Relaxed structures: Nb(110) on Ti-ended Ti2SnC(0001) (211 MAX structure)

The metal film is strained to fit the substrate, and the learned potential PET-MAD placed it. DFT then relaxed the substrate's upper half and the film's two nearest planes, with the rest of the film rigid.

The substrate's slab alone (18 C, 18 Sn and 36 Ti atoms), relaxed in r2SCAN+rVV10:
72
Lattice="4.7342 2.7333 0 -4.7342 13.6664 0 0 0 32.1577" pbc="T T F"
Sn 0.005 1.819 5.5
Sn -1.573 4.552 5.5
Sn 1.583 4.552 5.5
Sn 0.005 7.286 5.5
Sn -1.573 10.019 5.5
Sn 1.583 10.019 5.5
Sn -3.151 12.752 5.5
Sn 0.005 12.752 5.5
Sn -1.573 15.486 5.5
Ti 1.578 0.911 7.999
Ti 0 3.644 7.999
Ti 3.156 3.644 7.999
Ti -1.578 6.378 7.999
Ti 1.578 6.378 7.999
Ti -3.156 9.111 7.999
Ti 0 9.111 7.999
Ti -1.578 11.844 7.999
Ti 0 14.577 7.999
C 0 0 9.098
C 1.578 2.733 9.098
C 0 5.467 9.098
C 3.156 5.467 9.098
C -1.578 8.2 9.098
C 1.578 8.2 9.098
C -3.156 10.933 9.098
C 0 10.933 9.098
C -1.578 13.666 9.098
Ti 0 1.822 10.214
Ti 3.156 1.822 10.214
Ti -1.578 4.555 10.214
Ti 1.578 4.556 10.214
Ti 0 7.289 10.214
Ti -1.578 10.022 10.214
Ti 1.578 10.022 10.214
Ti -3.156 12.755 10.214
Ti 0 12.755 10.214
Sn 1.578 0.911 12.525
Sn 0 3.644 12.525
Sn 3.156 3.644 12.525
Sn -1.578 6.378 12.525
Sn 1.578 6.378 12.525
Sn -3.156 9.111 12.525
Sn 0 9.111 12.525
Sn -1.578 11.844 12.525
Sn 0 14.578 12.525
Ti 0 1.822 14.841
Ti 3.156 1.822 14.841
Ti -1.578 4.555 14.841
Ti 1.578 4.555 14.841
Ti 0 7.288 14.841
Ti -1.578 10.022 14.841
Ti 1.578 10.022 14.841
Ti -3.156 12.755 14.841
Ti 0 12.755 14.841
C 0 0 15.992
C 1.578 2.733 15.992
C 0 5.466 15.992
C 3.156 5.466 15.992
C -1.578 8.2 15.992
C 1.578 8.2 15.992
C -3.156 10.933 15.992
C 0 10.933 15.992
C -1.578 13.666 15.992
Ti 1.578 0.911 17.037
Ti 0 3.644 17.037
Ti 3.156 3.644 17.037
Ti -1.578 6.378 17.037
Ti 1.578 6.377 17.037
Ti -3.156 9.111 17.037
Ti 0 9.111 17.037
Ti -1.578 11.844 17.037
Ti 0 14.577 17.037

The strained film alone (40 Nb atoms), relaxed in r2SCAN+rVV10:
40
Lattice="4.7342 2.7333 0 -4.7342 13.6664 0 0 0 32.1577" pbc="T T F"
Nb -0.452 1.796 19.418
Nb 2.861 2.069 19.418
Nb 0.968 4.256 19.418
Nb -0.926 6.442 19.418
Nb 2.388 6.716 19.418
Nb -2.819 8.629 19.418
Nb 0.494 8.902 19.418
Nb -1.399 11.089 19.418
Nb -3.293 13.275 19.418
Nb 0.021 13.549 19.418
Nb 1.202 1.934 21.617
Nb -0.691 4.12 21.617
Nb 2.623 4.394 21.617
Nb 0.729 6.58 21.617
Nb -1.165 8.767 21.617
Nb 2.149 9.04 21.617
Nb -3.058 10.953 21.617
Nb 0.256 11.227 21.617
Nb -1.638 13.413 21.617
Nb -0.218 15.873 21.617
Nb -0.455 1.798 23.935
Nb 2.859 2.072 23.935
Nb 0.966 4.258 23.935
Nb -0.928 6.445 23.935
Nb 2.386 6.718 23.935
Nb -2.822 8.632 23.935
Nb 0.492 8.905 23.935
Nb -1.401 11.091 23.935
Nb -3.295 13.278 23.935
Nb 0.019 13.551 23.935
Nb 1.203 1.935 26.265
Nb -0.691 4.122 26.265
Nb 2.623 4.395 26.265
Nb 0.729 6.582 26.265
Nb -1.165 8.768 26.265
Nb 2.149 9.041 26.265
Nb -3.058 10.955 26.265
Nb 0.256 11.228 26.265
Nb -1.638 13.415 26.265
Nb -0.218 15.875 26.265
